Relaxed point defects in CuCdAlS3 (Cm)

Each is one defect in a periodic cell, named by the atoms that it adds and removes. Nearby atoms may have rearranged, and its site needn't be the most stable one. Unless it was free, the lattice is the bulk crystal's, which may come from another functional.

Cu in place of one S atom (Al8Cd8Cu9S23, charge +2, atomic moments summing to 0.8 μB), loosely relaxed in r2SCAN:
48
Lattice="2.3575 7.668 -5.0035 2.3575 -7.668 -5.0035 -10.4536 0 -4.975" pbc="T T T"
Cu -5.696 0.001 -14.872
Cd -2.865 0.002 -13.409
S -2.984 -1.95 -11.903
S -2.981 1.954 -11.902
Al -5.244 -1.947 -11.791
Al -5.241 1.949 -11.786
S -5.883 -3.858 -10.662
S -5.845 0.001 -10.667
S -5.882 3.86 -10.658
Cu -1.659 -1.909 -9.987
Cu -8.063 0 -9.991
Cu -1.656 1.912 -9.987
S -8.524 -5.73 -8.803
S -2.163 -3.782 -8.794
S -8.492 -1.92 -8.844
S -2.107 0.002 -8.836
S -8.495 1.919 -8.843
S -2.164 3.784 -8.794
S -8.529 5.73 -8.808
Cd 1.79 -1.893 -8.49
Cd 1.795 1.89 -8.486
Cd -4.651 -3.822 -8.433
Cd -4.587 0 -8.444
Cd -4.65 3.823 -8.428
S 1.073 -3.795 -6.957
S 1.121 -0.002 -6.952
S 1.073 3.793 -6.958
S -5.305 -1.891 -6.915
Al -1.095 0.001 -6.86
S -5.305 1.89 -6.914
Al -1.147 -3.858 -6.814
Al -7.547 -1.946 -6.844
Al -7.547 1.947 -6.844
Al -1.146 3.857 -6.816
S -8.213 0.001 -5.771
S -1.822 5.789 -5.753
S -1.819 -5.791 -5.75
S -1.771 -1.864 -5.613
S -1.77 1.865 -5.613
Cu -3.959 -2.218 -5.137
Cu -3.959 2.218 -5.135
Cu 2.332 -3.84 -5.026
Cu 2.332 3.836 -5.025
Cu -3.194 0.001 -4.385
Cd -0.468 -1.915 -3.32
Cd -0.471 1.91 -3.316
Al -3.465 0 -1.989
S -1.216 -0.005 -1.839

Cu in place of one S atom (Al8Cd8Cu9S23, charge -2, atomic moments summing to 0.6 μB), relaxed in r2SCAN:
48
Lattice="2.3575 7.668 -5.0035 2.3575 -7.668 -5.0035 -10.4536 0 -4.975" pbc="T T T"
S -2.928 -1.944 -11.918
S -2.942 1.941 -11.914
Al -5.2 -1.941 -11.72
Al -5.22 1.959 -11.748
Cu -6.393 0.014 -11.015
S -5.767 -3.992 -10.701
S -5.769 4 -10.695
Cu -8.022 3.853 -10.121
Cu -1.59 -1.911 -10.015
Cu -1.588 1.912 -10.022
Cd -4.795 -0.027 -9.095
S -8.36 -5.681 -8.91
S -2.135 -3.841 -8.872
S -8.55 -1.957 -8.864
S -2.265 0.002 -8.928
S -8.548 1.967 -8.862
S -2.124 3.834 -8.866
S -8.353 5.716 -8.881
Cd -4.6 -3.832 -8.406
Cd -4.589 3.825 -8.407
Cd 2.463 1.771 -7.354
Cd 2.469 -1.769 -7.33
S -5.288 -1.789 -7.095
S -5.287 1.776 -7.112
S 1.033 -3.831 -7.036
S 0.715 -0.001 -7.044
S 1.045 3.841 -7.005
Al -7.497 -1.846 -6.883
Al -1.479 0 -6.887
Al -7.494 1.85 -6.885
Al -1.209 -3.919 -6.844
Al -1.201 3.918 -6.836
S -1.911 -1.966 -5.72
S -8.191 0.003 -5.714
S -1.91 1.964 -5.717
S -1.713 -5.766 -5.616
S -1.713 5.769 -5.619
Cu 2.422 -3.828 -5.185
Cu -4.152 -1.899 -5.062
Cu -4.155 1.895 -5.077
Cu 1.732 0.007 -4.979
S -4.508 0.002 -3.831
Cd -0.603 -1.94 -3.503
Cd -0.599 1.933 -3.503
Cd -6.99 0.001 -3.388
S -1.277 -0.002 -2.015
Al -3.546 0.001 -1.787
Cu 0.01 0.01 -0.035

Cu in place of one S atom (Al8Cd8Cu9S23, charge -4, atomic moments summing to 0.5 μB), relaxed in r2SCAN:
48
Lattice="2.3575 7.668 -5.0035 2.3575 -7.668 -5.0035 -10.4536 0 -4.975" pbc="T T T"
S -2.833 -1.982 -12.006
S -2.835 1.984 -12.003
Al -5.111 -1.755 -11.876
Al -5.116 1.767 -11.882
Cu -6.28 0.007 -10.97
S -5.756 -3.875 -10.773
S -5.756 3.879 -10.769
Cu -1.6 -1.868 -10.035
Cu 4.665 0.003 -10.012
Cu -1.588 1.874 -10.042
S -8.345 -5.635 -9.003
Cd -4.881 0 -9.001
S -8.346 5.647 -8.996
S -2.321 0.007 -8.907
S -2.153 -3.775 -8.843
S -8.611 -1.963 -8.814
S -8.611 1.966 -8.816
S -2.145 3.773 -8.841
Cd -4.654 -3.729 -8.499
Cd -4.646 3.728 -8.497
Cd 2.595 -1.64 -7.193
Cd 2.588 1.64 -7.206
S 1.01 -3.723 -7.072
S 1.015 3.733 -7.061
S -5.318 -1.818 -6.993
S 0.624 -0.005 -7.03
S -5.318 1.821 -6.991
Al -7.537 -1.888 -6.854
Al -1.518 0.001 -6.875
Al -7.537 1.891 -6.855
Al -1.21 -3.885 -6.827
Al -1.207 3.883 -6.822
S -1.957 -1.975 -5.684
S -8.208 0.002 -5.719
S -1.955 1.973 -5.679
S -1.703 -5.759 -5.62
S -1.711 5.765 -5.631
Cu 2.431 -3.767 -5.227
Cu 2.435 3.776 -5.212
Cu -4.188 -1.947 -4.984
Cu 1.918 0.003 -4.988
Cu -4.186 1.945 -4.986
S -4.485 -0.001 -3.813
Cd -0.626 -1.985 -3.455
Cd -6.985 0.002 -3.438
Cd -0.626 1.985 -3.45
S -1.285 -0.002 -2.027
Al -3.536 0.004 -1.776

Cu in place of one Al atom (Al7Cd8Cu9S24, charge -2), relaxed in r2SCAN:
48
Lattice="2.3575 7.668 -5.0035 2.3575 -7.668 -5.0035 -10.4536 0 -4.975" pbc="T T T"
S -2.994 -1.895 -11.919
S -2.993 1.89 -11.916
Al -5.222 -1.921 -11.835
Al -5.222 1.914 -11.836
S -5.858 -3.856 -10.682
S -5.865 -0.003 -10.661
S -5.857 3.849 -10.682
Cu -1.657 -1.952 -9.99
Cu -1.659 1.951 -9.991
S -8.543 -1.938 -8.853
S -2.115 -0.002 -8.852
S -8.542 1.93 -8.853
S -8.547 -5.772 -8.819
S -2.132 -3.86 -8.834
S -2.134 3.856 -8.832
S -8.546 5.766 -8.818
Cd 1.746 -1.949 -8.514
Cd 1.745 1.942 -8.512
Cd -4.588 -3.893 -8.418
Cd -4.573 -0.003 -8.412
Cd -4.589 3.888 -8.419
S 1.066 -3.835 -6.956
S -5.338 -1.945 -6.981
S 1.083 -0.003 -6.982
S -5.338 1.939 -6.981
S 1.065 3.828 -6.954
Al -7.575 -1.906 -6.859
Al -7.575 1.9 -6.859
Al -1.185 -3.872 -6.803
Al -1.156 -0.002 -6.842
Al -1.186 3.867 -6.802
S -1.832 -5.706 -5.679
S -1.802 -1.906 -5.691
S -8.186 -0.003 -5.677
S -1.803 1.901 -5.691
S -1.832 5.702 -5.68
Cu 2.347 -3.866 -5.031
Cu -4.056 -1.884 -5.027
Cu 2.336 -0.004 -5.029
Cu -4.06 1.879 -5.026
Cu 2.347 3.86 -5.029
S -4.454 -0.003 -3.867
Cd -0.59 -1.848 -3.389
Cd -6.833 -0.003 -3.411
Cd -0.589 1.842 -3.391
S -1.271 -0.001 -1.924
Cu -3.547 0.009 -1.797
Cu 0.009 -0.001 -0.058

Cu in place of one Al atom (Al7Cd8Cu9S24, charge -1, atomic moments summing to 0.9 μB), relaxed in r2SCAN:
48
Lattice="2.3575 7.668 -5.0035 2.3575 -7.668 -5.0035 -10.4536 0 -4.975" pbc="T T T"
S -2.993 -1.907 -11.931
S -2.992 1.9 -11.931
Al -5.228 -1.922 -11.84
Al -5.227 1.916 -11.84
S -5.859 -3.85 -10.681
S -5.866 -0.003 -10.671
S -5.858 3.843 -10.68
Cu -1.655 -1.946 -10.007
Cu -1.656 1.94 -10.01
S -2.114 -0.002 -8.853
S -8.548 -5.758 -8.826
S -2.134 -3.834 -8.831
S -8.537 -1.931 -8.846
S -8.537 1.923 -8.845
S -2.134 3.83 -8.834
S -8.548 5.754 -8.827
Cd 1.752 -1.926 -8.529
Cd 1.752 1.921 -8.527
Cd -4.602 -3.871 -8.422
Cd -4.58 -0.005 -8.434
Cd -4.6 3.864 -8.423
S 1.072 -3.807 -6.965
S -5.33 -1.927 -6.953
S 1.082 -0.002 -6.984
S -5.329 1.919 -6.954
S 1.071 3.803 -6.963
Al -7.574 -1.912 -6.851
Al -7.574 1.906 -6.85
Al -1.171 -3.839 -6.808
Al -1.154 -0.002 -6.84
Al -1.172 3.836 -6.812
S -1.837 -5.704 -5.724
S -1.811 -1.897 -5.672
S -8.191 -0.003 -5.68
S -1.809 1.894 -5.672
S -1.837 5.7 -5.725
Cu 2.348 -3.852 -5.032
Cu -4.087 -1.886 -4.982
Cu -10.433 -0.001 -4.997
Cu 2.339 -0.004 -5.032
Cu -4.087 1.887 -4.985
Cu 2.347 3.845 -5.03
S -4.484 0 -3.842
Cd -0.57 -1.873 -3.376
Cd -6.909 -0.004 -3.421
Cd -0.57 1.868 -3.376
S -1.23 -0.003 -1.909
Cu -3.494 -0.001 -1.819

Cd in place of one S atom (Al8Cd9Cu8S23, charge +2), loosely relaxed in r2SCAN:
48
Lattice="2.3575 7.668 -5.0035 2.3575 -7.668 -5.0035 -10.4536 0 -4.975" pbc="T T T"
Cu -5.699 0.001 -14.897
Cd -3.005 -0.002 -13.395
S -2.964 -1.963 -11.883
S -2.962 1.962 -11.885
Al -5.222 -1.955 -11.782
Al -5.22 1.954 -11.78
S -5.849 -3.865 -10.652
S -5.838 -0.001 -10.674
S -5.845 3.865 -10.65
Cu -8.076 -3.846 -9.982
Cu -1.633 -1.919 -9.992
Cu -8.052 0 -9.995
Cu -1.635 1.917 -9.993
Cu -8.071 3.845 -9.982
S -8.477 -1.921 -8.855
S -8.478 1.921 -8.854
S -8.487 -5.738 -8.799
S -2.125 -3.8 -8.78
S -2.071 -0.001 -8.842
S -2.123 3.799 -8.781
S -8.489 5.739 -8.802
Cd -4.533 -0.003 -8.503
Cd -4.604 -3.849 -8.433
Cd 1.847 -1.908 -8.42
Cd 1.849 1.908 -8.419
Cd -4.601 3.848 -8.43
S 1.136 -3.831 -6.947
Al -7.547 -1.949 -6.856
S -5.294 -1.875 -6.946
Al -1.099 0.001 -6.856
S 1.123 0 -6.942
Al -7.546 1.949 -6.856
S -5.293 1.872 -6.947
S 1.139 3.833 -6.947
Al -1.079 -3.849 -6.812
Al -1.075 3.849 -6.812
S -8.207 0.001 -5.798
S -1.787 -5.751 -5.68
S -1.724 -1.912 -5.652
S -1.723 1.914 -5.651
S -1.787 5.75 -5.681
Cu -3.883 -2.398 -5.304
Cu -3.884 2.402 -5.308
Cd -4.439 0.003 -4.273
Cd -0.465 -1.905 -3.369
Cd -0.465 1.907 -3.369
S -1.245 0.001 -1.897
Al -3.463 0 -1.754

Cd in place of one S atom (Al8Cd9Cu8S23, charge -2), relaxed in r2SCAN:
48
Lattice="2.3575 7.668 -5.0035 2.3575 -7.668 -5.0035 -10.4536 0 -4.975" pbc="T T T"
Cu -5.755 0.004 -14.868
S -2.908 -1.996 -11.974
S -2.907 1.989 -11.966
Al -5.193 -2.026 -11.653
Al -5.195 2.029 -11.659
Cd -6.745 0.002 -11.184
S -5.781 -4.031 -10.692
S -5.777 4.033 -10.69
Cu -8.015 -3.793 -10.137
Cu -8.006 3.809 -10.122
Cu -1.625 -1.919 -10.039
Cu -1.611 1.923 -10.042
Cd -4.713 -0.003 -9.365
S -8.32 -5.628 -8.866
S -2.197 0.006 -8.927
S -8.327 5.645 -8.858
S -2.12 -3.832 -8.846
S -8.541 -1.957 -8.848
S -8.538 1.964 -8.848
S -2.113 3.832 -8.848
Cd -4.609 -3.734 -8.426
Cd -4.6 3.721 -8.428
Cd 2.056 -1.805 -8.285
Cd 2.069 1.8 -8.266
S -5.27 -1.734 -7.075
S -5.272 1.731 -7.072
S 1.069 -3.795 -7.01
S 0.734 -0.007 -6.998
S 1.074 3.796 -6.998
Al -7.47 -1.824 -6.869
Al -1.477 -0.001 -6.88
Al -7.471 1.825 -6.867
Al -1.173 -3.846 -6.844
Al -1.168 3.843 -6.844
S -1.91 -1.957 -5.675
S -8.212 0 -5.698
S -1.907 1.956 -5.674
S -1.705 -5.751 -5.603
S -1.712 5.749 -5.607
Cu -4.18 -1.896 -5.051
Cu -4.179 1.899 -5.05
Cu 1.512 0.005 -4.839
S -4.506 0.002 -3.792
Cd -0.583 -1.922 -3.446
Cd -7.017 -0.001 -3.386
Cd -0.58 1.918 -3.447
S -1.265 -0.001 -1.922
Al -3.516 0 -1.798

Cd in place of one S atom (Al8Cd9Cu8S23, charge -4), relaxed in r2SCAN:
48
Lattice="2.3575 7.668 -5.0035 2.3575 -7.668 -5.0035 -10.4536 0 -4.975" pbc="T T T"
Cu -5.792 0.002 -14.577
S -3.031 -1.949 -11.991
S -3.031 1.941 -11.99
Al -5.345 -1.997 -11.67
Al 1.095 0.001 -11.667
Al -5.347 2.01 -11.687
Cd -6.649 0.013 -10.78
S -5.765 -4.06 -10.693
S -5.759 4.066 -10.693
Cu -1.77 -1.941 -10.064
Cu -1.756 1.939 -10.071
Cd -4.564 0.004 -9.06
S -8.396 -5.553 -8.869
S -2.174 -3.864 -8.886
S -8.33 -2.017 -8.912
S -1.998 0.002 -8.872
S -8.314 2.018 -8.92
S -2.173 3.857 -8.892
S -8.401 5.565 -8.853
Cd 1.956 -1.899 -8.488
Cd 1.967 1.898 -8.462
Cd -4.663 -3.74 -8.391
Cd -4.66 3.724 -8.392
S 1.1 -3.977 -7.208
S 1.101 3.98 -7.196
S 1.032 -0.008 -7.02
Al -1.135 -3.865 -6.932
Al -7.413 -1.836 -6.908
S -5.202 -1.763 -6.944
Al -7.411 1.841 -6.908
S -5.201 1.757 -6.931
Al -1.136 3.862 -6.936
Al -1.202 -0.001 -6.822
S -1.847 -2 -5.804
S -8.221 0.003 -5.764
S -1.845 2 -5.805
S -1.869 -5.662 -5.659
S -1.879 5.66 -5.671
Cu 2.412 -3.846 -5.331
Cu 2.419 3.866 -5.316
Cu -4.054 -1.875 -4.969
Cu -4.045 1.872 -4.966
Cu 1.321 0.002 -4.709
S -4.49 -0.001 -3.726
Cd -0.526 -1.434 -3.528
Cd -0.523 1.436 -3.528
Cd -7.045 -0.003 -3.447
S -1.472 -0.004 -1.432

Cd in place of one S atom (Al8Cd9Cu8S23, charge -1, atomic moments summing to 0.5 μB), relaxed in r2SCAN:
48
Lattice="2.3575 7.668 -5.0035 2.3575 -7.668 -5.0035 -10.4536 0 -4.975" pbc="T T T"
S -2.984 -2.001 -11.984
S -3.077 1.937 -11.96
Al -5.382 2.105 -11.833
Al -5.257 -2.062 -11.699
S -5.82 -4.046 -10.683
Cd -6.293 0.05 -10.704
S -5.876 4.055 -10.702
Cu -1.688 -1.94 -10.08
Cu -1.711 1.925 -10.093
Cu 4.688 0.014 -9.999
S -8.509 -5.637 -8.967
S -2.144 -3.84 -8.884
S -8.49 -1.942 -8.872
S -2.062 -0.006 -8.909
S -8.522 2.002 -8.853
S -2.125 3.812 -8.863
S -8.46 5.728 -8.839
Cd -4.572 -0.185 -8.666
Cd 1.909 -1.873 -8.479
Cd 1.882 1.917 -8.462
Cd -4.621 3.753 -8.48
Cd -4.624 -3.841 -8.421
S 1.056 -3.781 -7.047
S 1.036 0.013 -6.992
S -5.263 1.807 -7.006
S 1.066 3.826 -7.005
Al -1.18 -3.831 -6.894
S -5.276 -1.93 -6.89
Al -7.496 -1.827 -6.85
Al -1.201 0.002 -6.899
Al -7.482 1.831 -6.863
Al -1.172 3.831 -6.872
S -1.803 -5.74 -5.709
S -1.811 -1.915 -5.713
S -8.23 0.007 -5.708
S -1.813 1.913 -5.704
S -1.784 5.751 -5.702
Cu 2.401 -3.785 -5.193
Cu 2.365 3.886 -5.113
Cu -4.034 -1.908 -4.956
Cu -4.067 1.897 -5.044
Cu 1.664 0.034 -4.811
S -4.545 0.009 -3.837
Cd -0.541 -1.916 -3.461
Cd -7.053 -0.007 -3.377
Cd -0.562 1.924 -3.444
S -1.291 -0.002 -1.968
Al -3.538 0.006 -1.866

Cd in place of one S atom (Al8Cd9Cu8S23, charge -3, atomic moments summing to 0.5 μB), loosely relaxed in r2SCAN:
48
Lattice="2.3575 7.668 -5.0035 2.3575 -7.668 -5.0035 -10.4536 0 -4.975" pbc="T T T"
Cu -5.81 0.002 -14.584
S -3.033 -1.931 -11.96
S -3.041 1.92 -11.957
Al 1.114 0.002 -11.702
Al -5.331 2.066 -11.655
Al -5.319 -2.049 -11.624
S -5.778 -4.098 -10.662
Cd -6.581 0.021 -10.675
S -5.784 4.101 -10.66
Cu -1.774 -1.94 -10.039
Cu -1.761 1.942 -10.047
S -2.162 -3.891 -8.918
S -8.35 -2.016 -8.93
Cd -4.528 -0.039 -8.896
S -2 0.004 -8.853
S -8.341 2.022 -8.933
S -2.161 3.886 -8.919
S -8.435 -5.585 -8.802
S -8.433 5.601 -8.773
Cd 1.9 -1.973 -8.53
Cd 1.904 1.981 -8.512
Cd -4.63 -3.806 -8.376
Cd -4.629 3.787 -8.378
S 1.108 -4.008 -7.189
S 1.105 4.016 -7.178
S 1.105 -0.001 -7.077
Al -1.131 -3.883 -6.955
S -5.221 -1.796 -6.984
S -5.214 1.767 -6.998
Al -1.135 3.884 -6.954
Al -7.444 -1.831 -6.922
Al -7.438 1.832 -6.925
Al -1.13 0.001 -6.795
S -1.829 -2.01 -5.84
S -8.222 0.002 -5.762
S -1.829 2.01 -5.839
S -1.887 -5.674 -5.688
S -1.895 5.678 -5.694
Cu 2.392 -3.878 -5.284
Cu 2.388 3.899 -5.267
Cu -4.035 -1.858 -5.023
Cu -4.035 1.857 -5.034
Cu 1.321 0.003 -4.767
S -4.488 0.003 -3.759
Cd -0.534 -1.425 -3.562
Cd -0.532 1.43 -3.562
Cd -7.038 -0.004 -3.446
S -1.451 -0.002 -1.45

Cd in place of one Al atom (Al7Cd9Cu8S24, charge -1), loosely relaxed in r2SCAN:
48
Lattice="2.3575 7.668 -5.0035 2.3575 -7.668 -5.0035 -10.4536 0 -4.975" pbc="T T T"
S -2.998 -1.906 -11.905
S -2.997 1.902 -11.905
Al -5.226 -1.921 -11.821
Al -5.225 1.915 -11.82
S -5.858 -3.864 -10.696
S -5.869 -0.003 -10.665
S -5.857 3.858 -10.696
Cu -1.744 -1.969 -9.957
Cu -1.745 1.967 -9.959
S -8.515 -1.942 -8.873
S -2.119 -0.002 -8.86
S -8.514 1.935 -8.874
S -8.527 -5.766 -8.814
S -2.151 -3.888 -8.815
S -2.153 3.883 -8.814
S -8.526 5.761 -8.815
Cd -4.612 -3.903 -8.441
Cd 1.804 -1.961 -8.427
Cd -4.582 -0.003 -8.425
Cd 1.804 1.957 -8.425
Cd -4.613 3.898 -8.44
S -5.333 -1.956 -7.012
S 1.081 -0.002 -6.975
S -5.332 1.95 -7.012
S 1.057 -3.857 -6.935
Al -7.563 -1.913 -6.874
Al -1.157 -0.003 -6.858
Al -7.562 1.907 -6.874
S 1.056 3.853 -6.934
Al -1.187 -3.809 -6.807
Al -1.188 3.805 -6.806
S -1.81 -1.88 -5.69
S -8.166 -0.003 -5.704
S -1.811 1.874 -5.691
S -1.883 5.539 -5.55
S -1.882 -5.543 -5.55
Cu -4.055 -1.934 -5.081
Cu -4.057 1.928 -5.078
Cu 2.368 -3.872 -5.03
Cu -10.372 0 -4.951
Cu 2.343 -0.004 -5.031
Cu 2.367 3.866 -5.03
S -4.602 -0.003 -4.059
Cd -0.541 -1.911 -3.441
Cd -6.964 -0.003 -3.406
Cd -0.54 1.907 -3.443
S -1.053 -0.002 -1.952
Cd -3.548 -0.001 -1.822

Al in place of one S atom (Al9Cd8Cu8S23, charge +1), relaxed in r2SCAN:
48
Lattice="2.3575 7.668 -5.0035 2.3575 -7.668 -5.0035 -10.4536 0 -4.975" pbc="T T T"
Cu -5.205 -0.001 -14.491
S -2.957 -1.905 -11.874
S -2.956 1.9 -11.875
Al -5.181 -1.909 -11.808
Al -5.181 1.907 -11.808
Al 0.593 0.002 -11.557
S -5.872 -3.839 -10.689
S -5.869 -0.001 -10.677
S -5.87 3.837 -10.688
Cu -8.059 0.001 -9.969
Cu -8.068 -3.783 -9.924
Cu -1.736 -2.04 -9.926
Cu -1.738 2.042 -9.927
Cu -8.067 3.782 -9.925
S -2.101 0.001 -8.893
S -8.469 -5.747 -8.826
S -2.124 -4.03 -8.825
S -8.583 -1.87 -8.786
S -8.581 1.871 -8.784
S -2.125 4.033 -8.826
S -8.47 5.745 -8.826
Cd -4.621 -3.979 -8.483
Cd -4.562 -0.004 -8.477
Cd -4.621 3.969 -8.48
Cd 1.904 -1.952 -8.304
Cd 1.906 1.956 -8.306
S -5.36 -1.977 -7.139
S -5.361 1.967 -7.134
S 1.126 -3.919 -6.897
Al -1.105 0.003 -6.93
S 1.122 0.002 -6.929
S 1.129 3.923 -6.898
Al -1.102 -3.936 -6.847
Al -7.579 -1.906 -6.8
Al -7.579 1.902 -6.797
Al -1.1 3.941 -6.849
S -1.718 -1.962 -5.817
S -1.714 1.968 -5.816
S -1.828 -5.646 -5.469
S -7.942 -0.002 -5.518
S -1.827 5.649 -5.469
Cu -3.948 -2.134 -5.411
Cu -3.943 2.138 -5.41
Al -3.917 0.001 -4.308
Cd -0.585 -1.921 -3.475
Cd -0.584 1.926 -3.474
Cd -6.397 -0.003 -3.079
S -2.148 0.003 -2.693

Al in place of one S atom (Al9Cd8Cu8S23, charge +3), relaxed in r2SCAN:
48
Lattice="2.3575 7.668 -5.0035 2.3575 -7.668 -5.0035 -10.4536 0 -4.975" pbc="T T T"
Cu -5.52 -0.025 -14.709
S -2.959 -1.907 -12.002
S -2.964 1.944 -11.968
Al -5.17 -1.892 -11.8
Al -5.19 1.928 -11.832
S -5.877 -3.803 -10.725
S -5.843 0.005 -10.71
S -5.889 3.842 -10.702
Cu -8.065 -3.816 -9.992
Cu -1.765 -1.932 -10.011
Cu -8.029 -0.009 -10.023
Cu -1.732 1.931 -10.023
S -2.159 -3.845 -8.878
S -8.45 -1.899 -8.854
S -2.138 0.005 -8.893
S -8.489 1.888 -8.858
S -2.166 3.843 -8.888
S -8.527 -5.73 -8.845
Cd 1.839 1.87 -8.465
Cd -4.64 3.797 -8.451
Cd -4.638 -3.798 -8.445
Cd -4.612 -0.002 -8.426
Cd 1.586 -1.939 -8.166
S 0.999 3.995 -6.958
S 1.02 -4.011 -6.891
Al -1.236 -3.886 -6.879
S -5.325 -1.904 -6.932
Al -1.226 0.016 -6.886
S 1.024 0.105 -6.887
S -5.342 1.909 -6.944
Al -1.3 3.8 -6.88
Al -7.543 -1.92 -6.812
Al -7.564 1.939 -6.828
Al 0.937 6.222 -6.076
S -1.865 -1.926 -5.753
S -8.211 0.003 -5.688
S -1.878 1.909 -5.691
S -1.83 -5.778 -5.649
S -1.798 5.718 -5.605
Cu 2.355 3.809 -5.05
Cu -4.07 -1.912 -5.01
Cu -4.11 1.92 -5.022
S 1.754 5.712 -3.857
S -4.4 0 -3.836
Cd -0.419 -1.92 -3.749
Cd -0.447 2.13 -3.637
Cd -6.895 0.042 -3.414
Al -3.604 -0.006 -1.794

Al in place of one S atom (Al9Cd8Cu8S23, charge -1), loosely relaxed in r2SCAN:
48
Lattice="2.3575 7.668 -5.0035 2.3575 -7.668 -5.0035 -10.4536 0 -4.975" pbc="T T T"
S -3.077 -1.948 -11.992
S -3.077 1.946 -11.99
Al -5.385 -1.997 -11.852
Al -5.385 1.999 -11.858
S -5.86 -3.983 -10.727
S -5.859 3.983 -10.727
Al -6.102 0.002 -10.548
Cu -1.747 -1.905 -10.096
Cu -1.742 1.909 -10.098
S -8.535 -5.68 -8.974
S -8.534 5.683 -8.969
S -2.159 -3.796 -8.858
S -8.45 -1.964 -8.87
S -2.108 0.003 -8.875
S -8.443 1.96 -8.873
S -2.159 3.796 -8.857
Cd -4.658 -3.793 -8.455
Cd 1.852 -1.892 -8.509
Cd -4.656 0.001 -8.522
Cd 1.853 1.896 -8.504
Cd -4.658 3.789 -8.457
S 1.053 -3.802 -7.046
S 1.059 -0.001 -6.999
S 1.053 3.806 -7.039
Al -1.186 -3.823 -6.881
S -5.254 -1.928 -6.854
Al -1.189 0.002 -6.893
S -5.254 1.929 -6.851
Al -1.187 3.825 -6.879
Al -7.467 -1.86 -6.834
Al -7.467 1.86 -6.833
S -1.829 -5.746 -5.724
S -1.79 -1.911 -5.685
S -8.217 -0.001 -5.716
S -1.788 1.912 -5.681
S -1.83 5.749 -5.725
Cu 2.382 -3.82 -5.176
Cu 2.384 3.823 -5.169
Cu -4.018 -1.932 -4.925
Cu 1.866 -0.003 -4.876
Cu -4.018 1.932 -4.926
S -4.534 0.001 -3.841
Cd -0.505 -1.926 -3.451
Cd -0.499 1.927 -3.451
Cd -7.035 0 -3.383
S -1.289 0.001 -1.997
Al -3.539 0.001 -1.873
Cu -0.02 0 -0.032

Al in place of one S atom (Al9Cd8Cu8S23, charge -3), loosely relaxed in r2SCAN:
48
Lattice="2.3575 7.668 -5.0035 2.3575 -7.668 -5.0035 -10.4536 0 -4.975" pbc="T T T"
Al -5.131 -1.824 -11.936
Al -5.121 1.836 -11.94
Al -6.418 0.01 -10.997
S -5.787 -3.82 -10.762
S -5.785 3.83 -10.76
Cu -1.633 1.859 -10.05
Cu -1.659 -1.859 -10.04
Cu -8.246 0.004 -9.593
S -8.343 -5.606 -9.069
S -8.364 5.615 -9.06
Cd -5.082 0.013 -8.879
S -2.379 0.007 -8.919
S -2.128 -3.793 -8.84
S -8.66 -2.016 -8.762
S -8.663 2.021 -8.76
S -2.127 3.784 -8.844
Cd -4.631 -3.661 -8.512
Cd -4.63 3.662 -8.511
Cd 2.126 -1.741 -8.222
Cd 2.176 1.72 -8.152
S -5.189 -5.643 -7.045
S 1.02 -3.733 -7.035
Al -1.403 -0.007 -6.968
S 1.025 3.732 -7.033
S -5.201 5.648 -7.047
S -5.341 -1.839 -6.922
S 0.809 -0.019 -6.903
S -5.347 1.849 -6.914
Al -1.206 -3.843 -6.825
Al -7.564 -1.915 -6.818
Al -7.57 1.921 -6.815
Al -1.202 3.835 -6.832
S -1.921 -1.944 -5.704
S -8.214 0 -5.693
S -1.909 1.936 -5.704
S -1.705 -5.759 -5.58
S -1.727 5.754 -5.595
Cu 2.443 -3.695 -5.234
Cu 2.445 3.707 -5.227
Cu -4.133 -1.932 -4.959
Cu -4.121 1.93 -4.965
S -4.483 0.001 -3.787
Cd -0.667 -1.966 -3.454
Cd -6.99 0.003 -3.418
Cd -0.67 1.962 -3.446
S -1.303 -0.003 -1.992
Al -3.535 0.002 -1.779
Cu -0.035 0 -0.017

Al in place of one S atom (Al9Cd8Cu8S23, charge +2, atomic moments summing to 0.6 μB), relaxed in r2SCAN:
48
Lattice="2.3575 7.668 -5.0035 2.3575 -7.668 -5.0035 -10.4536 0 -4.975" pbc="T T T"
Cu -5.236 0 -14.5
S -2.936 -1.89 -11.904
S -2.935 1.885 -11.904
Al -5.172 -1.9 -11.831
Al -5.172 1.898 -11.83
Al 0.651 0.001 -11.565
S -5.857 -3.82 -10.691
S -5.868 -0.001 -10.694
S -5.855 3.817 -10.689
Cu -8.053 0.001 -9.966
Cu -8.054 -3.773 -9.926
Cu -1.746 -2.025 -9.94
Cu -1.748 2.031 -9.941
Cu -8.053 3.773 -9.927
S -2.1 0.002 -8.888
S -8.473 -5.738 -8.844
S -2.152 -3.985 -8.809
S -8.556 -1.868 -8.777
S -8.555 1.869 -8.777
S -2.152 3.989 -8.806
S -8.473 5.737 -8.845
Cd -4.659 -3.934 -8.466
Cd -4.567 -0.003 -8.517
Cd -4.658 3.926 -8.461
Cd 1.908 -1.935 -8.307
Cd 1.908 1.937 -8.308
S -5.347 -1.929 -7.078
S -5.347 1.921 -7.073
S 1.115 -3.893 -6.889
Al -1.099 0.002 -6.927
S 1.119 0.001 -6.917
S 1.118 3.896 -6.89
Al -1.109 -3.923 -6.843
Al -7.581 -1.911 -6.779
Al -7.581 1.909 -6.779
Al -1.106 3.926 -6.842
S -1.733 -1.943 -5.777
S -1.729 1.947 -5.776
S -1.841 -5.668 -5.499
S -7.966 -0.001 -5.512
S -1.84 5.671 -5.499
Cu -3.944 -2.204 -5.378
Cu -3.94 2.205 -5.377
Al -3.912 0.001 -4.288
Cd -0.541 -1.965 -3.454
Cd -0.541 1.968 -3.451
Cd -6.453 -0.003 -3.198
S -2.151 0 -2.772
